Relaxed surfaces of Na2CdSnS4 (Pmn21)

Miller indices refer to the conventional cell with roughly a = 8.2 Å, b = 7.8 Å, c = 6.8 Å. A slab's termination, or an adsorbate's site, needn't be the most stable one. Unless it was free, the lattice is the bulk crystal's, which may come from another functional.

A (010) slab (4 Cd, 8 Na, 16 S and 4 Sn atoms), relaxed in r2SCAN:
32
Lattice="6.8027 0 0 0 8.0933 0 0 0 27.9729" pbc="T T F"
S 6.182 1.958 7.472
S 6.182 6.136 7.472
Na 3.479 2.047 7.672
Na 3.479 6.046 7.672
Sn 6.756 0 8.757
S 2.359 0 8.905
Cd 6.69 4.047 8.888
S 2.466 4.047 9.134
S 5.882 0 10.992
Cd 3.337 0 11.224
S 5.771 4.047 11.244
Sn 3.381 4.047 11.343
S 2.697 2.096 12.593
S 2.697 5.998 12.593
Na 6.734 1.97 12.675
Na 6.734 6.123 12.675
Na 3.332 2.077 15.298
Na 3.332 6.017 15.298
S 6.099 1.951 15.38
S 6.099 6.142 15.38
Sn 6.782 0 16.63
S 2.37 0 16.729
Cd 6.738 4.047 16.749
S 2.48 4.047 16.981
S 5.867 0 18.839
Cd 3.289 0 19.085
S 5.761 4.047 19.067
Sn 3.355 4.047 19.216
Na 0.078 2 20.301
Na 0.078 6.094 20.301
S 2.781 2.089 20.5
S 2.781 6.004 20.5

A (110) slab (4 Cd, 8 Na, 16 S and 4 Sn atoms), relaxed in r2SCAN:
32
Lattice="6.8027 0 0 0 11.2685 0 0 0 24.8613" pbc="T T F"
S 2.449 10.921 7.378
Na 3.459 8.451 7.829
S 6.198 8.085 7.896
Cd 0.127 10.457 8.147
S 2.684 3.419 8.621
Na 6.78 3.695 8.552
S 5.73 1.204 8.894
Sn 3.292 1.195 9.024
Sn 0.015 7.576 10.179
S 2.421 7.605 10.176
Na 3.318 5.077 10.658
S 6.099 5.35 10.696
S 2.66 0.48 11.274
Na 6.674 0.75 11.465
S 5.95 9.324 11.569
Cd 3.381 9.344 11.731
Cd 6.783 4.831 13.13
S 2.549 4.851 13.293
Na 3.273 2.157 13.396
S 6.061 2.427 13.587
S 2.697 8.825 14.165
Na 6.72 9.098 14.203
Sn 3.416 6.599 14.682
S 5.822 6.57 14.685
Sn 6.693 1.712 15.837
S 2.329 1.703 15.967
S 6.085 10.756 16.24
Na 3.379 10.48 16.31
Cd 3.529 3.718 16.714
Na 0.058 5.724 17.032
S 2.797 6.09 16.965
S 5.85 3.253 17.483

A (120) slab (6 Cd, 12 Na, 24 S and 6 Sn atoms), relaxed in r2SCAN:
48
Lattice="6.8027 0 0 0 17.9857 0 0 0 26.6967" pbc="T T F"
S 6.172 16.889 7.478
Na 3.462 17.394 7.578
S 2.347 1.813 8.066
Cd 0.05 1.006 8.639
S 6.22 13.274 9.146
Na 3.497 13.317 9.361
Sn 6.8 15.58 9.414
S 2.408 15.741 9.432
S 5.667 2.719 9.965
Sn 3.236 2.652 10.136
Na 6.723 5.171 10.546
S 2.624 4.871 10.587
S 6.243 9.522 11.112
Na 3.504 9.538 11.253
Cd 6.769 12.025 11.334
S 5.928 16.839 11.273
S 2.545 12.055 11.544
Cd 3.362 16.751 11.555
S 2.63 1.175 11.987
Na 6.636 1.415 12.222
Na 3.309 5.829 13.012
S 6.066 6.193 13.048
Sn 0.019 8.477 13.203
S 5.812 13.26 13.314
S 2.411 8.367 13.383
Sn 3.42 13.151 13.494
S 2.665 15.434 13.648
Na 6.71 15.799 13.685
Na 3.235 2.227 14.475
S 6.031 2.467 14.71
Cd 6.763 4.877 15.142
S 5.946 9.573 15.153
S 2.526 4.788 15.424
Cd 3.368 9.603 15.363
Na 0.103 12.089 15.443
S 2.842 12.105 15.585
S 6.025 16.757 16.11
Na 3.322 16.456 16.151
Sn 6.637 0.99 16.561
S 2.266 0.923 16.731
S 5.809 5.886 17.265
Sn 3.398 6.047 17.283
Na 0.095 8.311 17.335
S 2.819 8.353 17.551
Cd 3.451 2.636 18.057
S 5.748 1.829 18.631
Na 0.061 4.234 19.118
S 2.771 4.738 19.219

A (230) slab (10 Cd, 20 Na, 40 S and 10 Sn atoms), relaxed in r2SCAN:
80
Lattice="6.8027 0 0 0 28.9038 0 0 0 28.1134" pbc="T T F"
S 6.183 26.884 7.413
Na 3.472 27.393 7.437
S 2.359 0.938 7.603
Cd 0.063 0.219 8.282
S 5.678 2.09 9.371
Sn 3.245 2.048 9.542
Sn 0.012 25.846 9.506
S 2.423 26.001 9.495
Na 6.736 4.591 9.61
S 6.233 23.526 9.551
S 2.632 4.305 9.683
S 6.182 9.227 9.847
Na 3.509 23.589 9.756
Na 3.443 9.611 9.885
S 2.424 12.117 9.992
Cd 0.102 11.48 10.637
S 5.945 27.345 11.179
Cd 3.38 27.293 11.455
S 2.641 0.831 11.572
Na 6.652 1.103 11.778
S 5.712 13.292 11.801
Na 3.299 5.66 11.915
Sn 3.276 13.242 11.942
Cd 6.784 22.588 11.887
S 6.077 5.924 11.981
S 2.402 8.235 11.967
Sn 6.798 8.209 11.953
Na 6.758 15.806 12.031
S 6.258 20.08 12.022
S 2.662 15.502 12.072
S 2.559 22.641 12.093
Na 3.518 20.106 12.154
S 5.93 9.613 13.691
S 5.826 24.084 13.677
S 2.679 26.283 13.709
Na 6.724 26.649 13.715
Na 3.254 2.185 13.905
Cd 3.362 9.58 13.877
Sn 3.434 24.001 13.869
S 2.646 12.031 13.968
S 6.047 2.42 14.145
Cd 6.764 4.872 14.236
Na 6.655 12.267 14.209
Sn 0.033 19.355 14.244
S 2.529 4.839 14.423
Na 3.323 16.707 14.399
S 6.081 17.072 14.404
S 2.424 19.271 14.436
S 5.961 20.714 16.02
Na 0.117 23.25 15.959
S 6.064 27.854 16.042
S 5.803 6.217 16.147
S 2.675 8.528 16.132
S 2.857 23.276 16.092
Na 3.357 27.55 16.082
Sn 6.677 1.209 16.172
Sn 3.396 6.243 16.161
Na 6.7 8.792 16.198
Cd 3.383 20.767 16.226
S 2.311 1.16 16.312
Na 3.25 13.349 16.335
S 6.042 13.621 16.542
Cd 6.781 16.062 16.658
S 2.544 16.011 16.934
Cd 3.504 2.972 17.476
S 5.825 2.335 18.121
Na 0.042 4.841 18.228
S 2.781 5.225 18.266
S 6.034 10.147 18.43
Na 0.108 19.767 18.358
Na 3.334 9.861 18.504
Sn 6.646 12.404 18.571
S 5.825 17.355 18.618
Sn 3.413 17.509 18.607
S 2.832 19.83 18.563
S 2.276 12.362 18.742
Cd 3.464 14.233 19.831
S 5.76 13.514 20.511
Na 0.071 15.963 20.677
S 2.782 16.472 20.7
